Relaxed structures: amorphous As39Ge8Se46S7

A learned potential made each cell by melting and quenching, and DFT then relaxed it at 0 K.

A cell of the glass, with its volume free (As38Ge8S7Se45), relaxed in r2SCAN+rVV10:
98
Lattice="14.1522 0 0 0 14.1522 0 0 0 14.1522" pbc="T T T"
As 2.171 10.307 0.014
S 7.217 4.47 0.124
Ge 8.731 11.432 0.18
As 5.515 10.742 0.574
Se 6.853 12.751 0.779
As 13.792 13.213 0.811
Ge 9.04 3.781 1.163
As 3.584 5.346 1.311
Se 1.455 6.511 1.3
Se 12.206 7.386 1.467
Se 8.456 1.56 1.781
Se 1.748 13.7 1.772
Ge 11.609 5.151 1.958
Se 5.194 7.086 1.952
Se 9.605 10.338 2.076
S 12.862 11.861 2.6
As 0.076 10 2.655
As 4.355 11.227 2.687
Se 11.618 0.604 2.758
As 7.723 8.973 2.751
Se 13.262 3.844 3.001
S 9.619 4.913 3.001
S 4.383 0.291 3.35
Ge 0.672 5.593 3.345
As 3.221 9.131 3.438
Se 5.606 3.786 3.642
As 0.933 0.748 3.701
As 12.482 8.411 3.66
As 9.619 1.474 3.911
As 6.387 10.702 4.034
As 12.998 13.519 4.311
Se 8.217 13.695 4.34
Se 8.831 7.874 4.557
Se 1.422 10.494 4.552
As 4.146 5.426 4.682
S 14.039 7.173 4.723
Se 2.036 4.285 4.779
As 2.983 13.93 4.929
As 5.86 1.787 5.009
Se 4.907 9.148 5.187
Se 10.404 11.187 5.569
As 7.217 5.064 6.126
Se 11.188 4.856 6.162
Se 3.726 1.797 6.326
As 9.31 9.296 6.533
As 9.022 12.968 6.496
Se 11.505 1.291 6.564
Se 7.504 2.766 6.751
Se 6.898 11.883 6.938
As 4.841 4.889 7.005
Se 11.512 8.496 7.048
As 12.747 3.335 7.171
Se 2.993 11.545 7.432
S 0.744 0.698 7.679
As 6.469 8.1 7.656
Se 8.05 6.288 8.082
As 11.268 6.339 8.08
Se 4.404 6.923 8.157
Se 13.114 11.927 8.155
Ge 12.75 0.14 8.271
Se 13.711 6.322 8.365
Ge 1.182 12.761 8.381
As 3.874 0.839 8.736
Se 1.089 9.254 9.041
As 6.373 0.587 9.208
As 9.662 3.49 9.199
Ge 7.271 11.331 9.231
Se 9.617 11.393 9.577
As 9.377 1.083 9.667
As 12.138 3.412 9.667
As 2.992 10.613 9.722
Se 6.458 9.167 9.816
As 0.968 3.155 9.918
Se 3.53 2.744 9.987
As 12.057 1.097 10.457
Se 5.872 12.725 10.497
Se 6.601 3.95 10.65
Se 1.951 12.652 10.609
As 13.54 6.306 10.783
Se 10.335 7.618 11.121
As 0.072 8.785 11.161
Se 1.41 5.153 11.279
As 8.143 6.557 11.315
Se 0.33 1.467 11.392
As 6.221 1.684 11.438
As 8.849 4.16 11.449
Ge 9.728 9.881 11.434
Se 8.531 1.037 11.908
Se 2.029 8.484 12.537
S 7.909 10.018 12.746
Se 11.592 10.65 12.667
Se 4.234 5.604 13.149
Se 3.901 11.676 13.209
Se 0.299 11.595 13.371
Se 10.532 12.642 13.365
As 5.612 7.5 13.738
As 7.937 6.578 13.837
Se 11.034 4.108 14.047

A cell of the glass, with its volume free (As40Ge8S7Se47), relaxed in r2SCAN+rVV10:
102
Lattice="14.4061 0 0 0 14.4061 0 0 0 14.4061" pbc="T T T"
Se 5.149 2.471 0.185
Se 2.831 5.128 0.159
Se 9.547 6.101 0.458
Ge 1.524 7.051 0.685
Se 14.159 11.166 0.736
S 12.315 8.22 0.827
As 10.099 8.456 0.771
Se 2.667 13.863 0.892
As 11.446 0.72 1.093
As 0.352 14.379 1.108
Se 6.882 9.591 1.445
Se 3.026 8.647 1.617
Se 0.444 2.343 1.656
As 9.174 12.312 1.659
As 12.293 6.443 2.127
As 5.299 12.391 2.147
As 9.36 0.28 2.445
As 2.577 2.845 2.647
Se 0.266 6.283 2.57
Se 10.95 11.132 2.786
As 1.051 11.264 2.784
Ge 3.161 0.484 2.978
As 7.333 11.372 3.044
As 9.734 8.961 3.223
Se 5.475 0.034 3.379
As 14.279 13.375 3.363
Se 7.745 6.323 3.476
Se 10.475 3.772 3.566
Se 13.803 9.721 3.686
Se 11.41 7.621 4.201
Se 10.783 14.278 4.322
As 13.92 3.751 4.482
Se 2.875 5.415 4.577
Se 1.745 14.037 4.709
As 1.94 3.221 5.041
As 5.917 6.979 4.973
As 9.192 5.239 5.07
Ge 10.939 2.09 5.232
As 7.704 3.235 5.307
Se 6.304 9.315 5.531
S 13.083 2.227 5.948
Se 13.624 5.78 5.867
As 14 9.397 6.036
Ge 1.492 6.382 6.221
Se 1.921 8.725 6.347
S 14.142 11.585 6.706
Se 8.353 0.156 6.762
Se 5.908 3.871 6.822
As 9.245 2.363 7.029
Se 10.362 10.929 6.995
As 6.769 6.078 7.14
As 3.664 14.207 7.47
S 2.194 5.074 7.879
As 5.779 9.302 7.893
Ge 12.307 11.819 8.007
Se 4.878 7.103 8.224
As 3.014 11.89 8.235
Se 12.317 14.212 8.183
S 1.702 0.589 8.284
As 12.19 7.398 8.255
Ge 7.203 0.073 8.819
Se 7.964 8.763 8.799
Se 6.821 12.134 8.809
Se 10.986 5.516 9.061
As 8.955 10.941 9.088
Se 4.994 0.868 9.198
As 1.094 13.066 9.325
As 0.541 5.15 9.442
Se 14.265 7.467 9.469
As 11.015 9.008 9.784
Se 12.693 10.745 10.126
Se 8.468 1.127 10.547
Se 2.926 9.553 10.524
As 3.976 11.752 10.529
As 9.9 13.622 10.618
As 12.297 14.336 10.604
Se 12.24 2.324 10.654
Se 2.342 5.549 10.966
Se 8.257 5.921 11.238
Se 5.464 3.46 11.336
As 10.668 5.851 11.472
Se 2.265 13.178 11.473
S 11.319 7.996 11.778
Se 6.103 9.527 12.036
Se 1.914 2.007 12.386
As 4.341 1.634 12.468
As 3.917 8.57 12.504
Se 9.067 11.014 12.697
Ge 1.529 4.296 12.789
As 12.912 2.365 12.978
Se 13.563 4.694 12.986
As 9.42 13.372 13.031
Se 0.536 7.948 13.15
As 0.991 10.315 13.28
As 6.716 3.866 13.352
As 7.88 7.06 13.357
Ge 6.947 10.858 13.807
S 6.007 5.971 13.931
Se 11.667 13.314 13.906
Se 10.746 2.544 14.06
As 3.26 10.225 14.251
Se 6.08 13.014 14.284

A cell of the glass, with its volume free (As38Ge8S7Se45), relaxed in r2SCAN+rVV10:
98
Lattice="14.1255 0 0 0 14.1255 0 0 0 14.1255" pbc="T T T"
Ge 13.987 8.091 0.148
Se 1.954 9.242 0.071
Ge 0.145 0.203 0.569
As 4.572 11.956 0.693
As 12.497 3.073 0.781
As 5.436 3.999 0.768
Se 0.236 5.834 0.787
As 1.089 11.198 1.19
As 7.784 0.353 1.345
Se 12.241 13.342 1.336
Se 5.343 0.077 1.439
Se 9.692 10.421 1.569
Se 5.94 10.232 1.701
As 11.077 1.261 1.831
Se 12.775 8.849 2.04
Se 3.938 5.096 2.289
Se 1.376 1.113 2.381
Se 2.962 11.898 2.499
S 11.014 5.544 2.636
Ge 12.998 6.556 2.621
As 7.781 11.492 2.556
As 14.114 3.04 2.715
Se 7.626 1.952 3.249
As 5.73 4.955 3.905
As 12.211 1.992 3.963
Se 6.574 7.176 4.129
Ge 11.218 4.213 4.446
Se 0.082 6.329 4.649
Se 8.239 10.315 4.615
S 5.906 13.196 4.634
As 13.34 12.908 5.008
Ge 7.7 0.396 5.055
Se 12.561 10.587 5.116
As 0.751 9.858 5.287
Se 4.421 10.062 5.419
Se 9.804 13.423 5.412
Se 9.099 3.971 5.483
As 3.819 4.81 5.515
S 3.304 7.016 5.548
Se 9.922 7.649 5.487
Se 1.451 12.178 5.621
Ge 6.407 11.319 5.723
As 12.792 5.081 6.119
As 5.291 7.893 6.087
As 10.848 1.093 6.735
As 8.675 6.033 6.721
As 1.699 1.345 6.792
As 11.781 7.208 6.963
Se 7.146 1.415 7.108
Se 5.216 4.469 7.421
S 0.849 9.06 7.415
As 12.45 13.316 7.363
Se 3.788 0.618 7.746
Se 1.503 3.644 7.658
Se 7.117 11.504 7.97
Se 0.238 0.298 8.448
As 13.833 10.747 8.429
As 9.029 0.772 8.507
Se 10.318 6.112 8.523
Se 11.683 9.781 8.86
As 4.944 10.997 8.861
As 3.432 3.978 9.053
Se 3.087 6.376 9.178
Se 8.727 3.014 9.442
S 13.52 6.306 9.366
As 2.752 13.542 9.609
Se 12.439 2.475 9.725
As 5.886 8.901 9.853
Se 0.815 10.464 10.579
Se 11.968 13.352 10.582
Ge 13.07 4.557 10.671
Se 6.303 5.744 10.658
As 1.228 6.789 10.671
S 7.83 9.802 10.657
Se 4.927 12.549 10.743
As 11.178 11.161 10.764
Ge 10.468 2.779 11.027
Se 2.344 1.164 11.116
As 7.308 13.403 11.161
Se 1.063 4.604 11.735
As 6.321 1.463 11.829
Se 4.479 8.868 11.767
Se 11.173 4.772 12.114
As 4.551 6.416 12.149
As 13.157 10.504 12.171
S 12.792 8.255 12.402
Se 9.819 0.98 12.501
As 7.881 5.445 12.52
Se 9.352 7.334 12.629
As 7.748 9.106 12.814
As 4.157 0.927 12.998
Se 13.667 1.929 13.221
Se 7.475 12.414 13.342
Se 3.681 3.258 13.407
As 9.404 10.879 13.351
Se 1.425 12.75 13.489
As 7.923 2.131 13.619
As 6.16 6.246 14.092

A cell of the glass, with its volume free (As40Ge8S7Se47), relaxed in r2SCAN+rVV10:
102
Lattice="14.3493 0 0 0 14.3493 0 0 0 14.3493" pbc="T T T"
Se 3.648 10.189 0.046
Se 7.81 0.236 0.216
As 2.609 0.625 0.184
As 12.285 4.464 0.338
Se 10.051 5.083 0.499
As 2.808 4.597 0.586
Ge 2.577 8.229 0.777
Se 0.122 12.5 0.867
Se 10.833 13.023 0.884
Se 0.263 8.513 1.135
Ge 6.621 5.528 1.225
Se 7.568 11.104 1.225
Se 7.488 7.687 1.37
Ge 0.36 2.529 1.452
Se 12.361 2.374 1.687
As 9.913 10.969 1.763
Se 0.875 4.824 1.966
Se 4.663 13.06 2.076
As 4.322 5.632 2.249
As 7.086 13.31 2.154
Ge 0.342 10.611 2.267
As 4.404 10.668 2.303
Se 7.681 3.814 2.435
Se 1.98 1.181 2.52
Se 12.23 6.546 2.586
S 3.495 7.625 2.777
S 12.883 10.121 3.511
Se 2.308 10.771 3.616
Se 13.271 13.825 3.763
As 10.213 6.308 3.893
S 9.769 11.819 3.859
Se 5.607 0.974 4.209
Ge 6.216 3.198 4.214
Se 4.133 4.46 4.255
Ge 11.959 11.964 4.412
As 13.445 6.723 4.683
As 10.658 4.035 4.819
Se 6.606 7.139 5.016
As 7.76 9.238 4.954
As 13.098 4.315 5.225
Se 5.954 10.765 5.395
As 2.192 13.618 5.613
Se 11.405 7.569 5.655
As 12.962 0.731 5.8
As 0.992 1.482 5.945
Se 7.372 3.536 6.258
As 4.644 7.458 6.411
Se 8.393 14.06 6.41
Se 0.708 12.029 6.607
As 6.532 1.202 6.767
Se 11.572 11.825 6.751
As 10.104 5.014 7.039
Se 8.812 9.316 7.099
Se 1.841 5.395 7.166
As 5.014 9.74 7.303
Se 3.877 13.688 7.362
As 12.534 4.879 7.562
As 13.264 13.323 7.551
Se 4.381 2.999 7.726
As 9.884 2.791 8.187
Se 0.839 1.508 8.35
Se 12.273 2.648 8.515
Se 5.209 6.476 8.542
Ge 3.139 1.198 8.63
As 0.412 6.695 8.62
As 7.024 9.237 8.712
As 9.029 14.216 8.734
As 3.415 4.881 8.882
Se 2.072 8.362 9.276
As 6.729 0.328 9.368
S 7.028 11.383 9.514
As 9.23 11.841 9.487
Se 12.781 8.741 9.746
As 0.479 10.114 9.789
Se 9.379 3.91 10.282
Se 0.413 5.003 10.403
Se 9.534 8.414 10.633
S 3.404 0.898 10.843
As 3.721 13.006 10.775
Se 14.257 13.577 10.98
As 11.051 0.24 11.062
As 12.516 5.51 11.104
Se 7.055 1.732 11.292
As 11.365 9.734 11.42
Se 9.469 12.905 11.72
As 10.003 2.417 12.068
Se 1.066 10.28 12.121
Se 12.393 3.291 12.326
Se 6.316 7.025 12.291
As 1.677 12.624 12.289
As 9.863 6.692 12.61
S 5.122 12.798 12.586
As 12.888 14.286 12.844
Se 13.426 6.876 12.865
Ge 6.013 0.449 13.048
Se 6.46 4.9 13.273
As 8.081 8.207 13.397
Se 2.833 6.51 13.527
As 11.573 8.239 13.501
S 1.065 2.118 13.703
As 12.487 12.023 13.847
Se 4.532 1.996 14.116

A cell of the glass, with its volume free (As38Ge8S7Se45), relaxed in r2SCAN+rVV10:
98
Lattice="14.0664 0 0 0 14.0664 0 0 0 14.0664" pbc="T T T"
Ge 11.563 11.951 0.048
S 10 13.764 0.536
As 13.716 0.325 0.753
As 11.807 2.004 0.995
Se 8.545 4.352 1.228
Se 10.548 7.19 1.27
Se 4.161 6.894 1.353
Se 13.23 3.918 1.758
S 12.953 12.578 1.817
As 8.131 2.22 2.329
As 4.876 3.961 2.73
As 10.29 5.138 2.664
As 6.059 6.202 2.719
Se 7.645 9.571 2.657
Se 3.245 11.922 2.806
Se 6.998 13.134 2.825
As 8.873 11.629 3.046
Se 0.997 1.334 3.071
Ge 9.575 8.281 3.121
Se 0.627 9.14 3.142
As 11.65 1.213 3.366
As 13.422 2.905 3.933
Se 6.444 2.689 4.044
Se 9.711 2.491 4.14
As 3.796 13.857 4.097
S 11.054 9.602 4.154
Se 3.072 4.14 4.321
Ge 1.765 10.857 4.302
Se 12.74 6.396 4.448
Se 9.09 6.392 4.497
Se 5.206 7.259 4.738
As 0.659 7.677 5.095
As 1.629 0.346 5.218
As 7.146 13.733 5.187
As 5.182 10.593 5.298
Se 0.299 12.441 5.297
As 8.647 11.747 5.522
Se 10.687 12.974 5.643
As 11.535 8.005 5.79
Se 3.012 9.89 6.109
As 4.97 12.92 6.079
As 6.155 5.69 6.285
Ge 3.464 3.791 6.647
S 13.497 8.913 6.558
As 8.199 9.158 6.827
S 4.79 1.996 6.998
Se 11.384 3.152 7.06
As 12.533 1.026 7.452
Se 6.095 10.056 7.515
Se 1.406 3.136 7.609
As 0.203 5.222 7.62
As 9.22 5.069 7.696
Se 4.332 5.648 7.835
Se 7.452 6.938 7.977
As 10.619 13.491 7.984
Se 8.666 0.873 8.13
Se 2.149 13.752 8.348
S 10.982 6.168 8.477
Se 9.447 9.59 8.87
Ge 3.971 1.165 8.952
As 12.414 4.156 9.003
As 3.358 11.757 9.028
Se 1.363 6.29 9.445
Se 1.526 10.265 9.4
Se 13.304 1.627 9.573
Se 8.101 4.074 9.651
As 8.315 11.577 9.752
Se 5.664 13.811 9.85
As 9.547 2.174 9.994
As 13.718 11.444 10.358
Se 3.4 2.924 10.457
As 13.616 7.471 10.468
Se 10.193 12.531 10.994
Se 4.051 12.61 11.182
As 9.45 6.768 11.426
As 0.789 13.35 11.523
As 7.157 10.484 11.676
Se 6.007 7.346 11.928
Se 10.774 8.774 11.859
Se 8.229 1.73 11.997
Se 0.026 3.738 12.303
S 2.927 5.488 12.265
Ge 13.003 5.858 12.27
As 1.058 8.35 12.272
As 4.504 2.051 12.438
Se 10.803 5.002 12.417
Se 12.654 13.818 12.566
As 13.85 10.438 12.658
Ge 8.897 13.626 12.681
Se 6.894 12.392 13.105
As 8.942 9.622 13.21
Se 1.721 11.823 13.161
Se 5.979 3.786 13.348
Ge 4.823 5.882 13.344
As 7.979 7.281 13.399
As 1.726 4.417 13.886
Se 2.699 2.134 13.971
Se 13.915 7.162 14.057

A cell of the glass, with its volume free (As40Ge8S7Se47), relaxed in r2SCAN+rVV10:
102
Lattice="14.3408 0 0 0 14.3408 0 0 0 14.3408" pbc="T T T"
Se 5.473 8.41 0.027
As 12.822 5.445 0.194
As 11.236 8.52 0.175
Se 4.834 12.215 0.598
Se 1.2 11.278 0.723
Se 2.191 6.478 0.805
Ge 3.68 14.255 0.755
As 10.033 11.843 0.864
Se 5.153 1.756 1.134
Se 8.2 10.309 1.113
As 13.021 3.199 1.175
Se 9.62 5.483 1.708
As 11.868 10.395 1.726
Se 13.117 6.685 2.235
Se 13.006 13.847 2.224
Se 0.808 3.294 2.276
Ge 0.767 12.764 2.515
Se 8.491 2.297 2.564
As 8.998 8.746 2.75
Se 9.659 13.33 2.741
As 7.632 4.553 2.807
Se 2.541 14.287 2.825
As 6.468 1.113 3.104
Se 6.733 7.97 3.196
As 11.055 6.217 3.51
As 0.387 9.441 3.491
As 11.629 12.942 4.044
Se 5.291 2.995 4.108
As 0.049 2.181 4.306
Se 11.469 3.999 4.436
Se 2.309 8.307 4.448
Se 0.635 11.597 4.581
Se 9.108 10.197 4.721
Se 5.241 11.184 4.743
Se 13.003 8.691 4.963
Ge 6.872 9.467 5.009
Se 8.198 5.049 5.103
Se 11.204 0.688 5.193
As 13.702 4.354 5.224
Se 4.684 5.938 5.291
Se 2.188 2.412 5.425
As 6.212 4.121 6.08
S 8.078 13.039 6.096
As 2.613 5.669 6.453
As 2.22 9.457 6.549
Ge 6.005 12.377 6.639
S 6.813 8.451 7.008
Se 8.45 2.029 7.055
As 14.013 9.244 7.11
Se 4.606 14.226 7.134
Se 10.622 8.068 7.156
Se 13.468 3.492 7.541
As 11.028 0.379 7.569
Ge 1.374 2.761 7.636
S 13.98 7.076 7.706
As 8.735 9.503 7.683
As 9.443 12.762 7.892
Se 3.06 7.628 7.972
Se 12.978 13.296 8.076
Se 3.045 4.289 8.39
Se 5.751 11.21 8.692
Se 9.413 5.049 8.933
As 7.402 1.512 8.952
Se 1.68 1.023 9.214
Ge 10.26 7.208 9.33
S 2.356 12.231 9.277
As 4.43 13.203 9.344
As 1.016 7.123 9.482
As 13.646 0.667 9.648
Se 8.22 13.721 9.708
S 6.217 4.669 9.946
As 3.017 10.139 9.853
Se 8.621 8.775 10.007
Se 0.686 9.442 10.11
As 8.186 5.017 11.012
Se 11.961 7.046 10.962
As 8.832 2.631 11.218
As 11.996 9.448 11.42
As 4.737 3.939 11.51
As 13.776 13.336 11.504
Se 11.352 13.698 11.5
S 3.349 7.033 11.562
Se 12.464 3.176 11.653
Se 5.457 1.622 11.864
As 5.638 8.995 12.013
As 3.572 10.316 12.261
Se 7.002 11.047 12.276
As 5.032 12.352 12.511
Se 1.587 3.756 12.811
S 10.211 9.663 12.798
Se 2.534 0.382 13.004
As 10.513 2.929 12.991
As 7.396 2.139 13.179
As 0.705 5.959 13.32
Ge 14.009 2.514 13.368
As 13.439 8.919 13.373
Se 5.592 4.866 13.545
Se 8.362 14.244 13.506
As 0.214 0.128 13.594
As 10.704 0.469 13.561
Ge 4.006 6.712 13.595
As 13.274 11.26 14.21
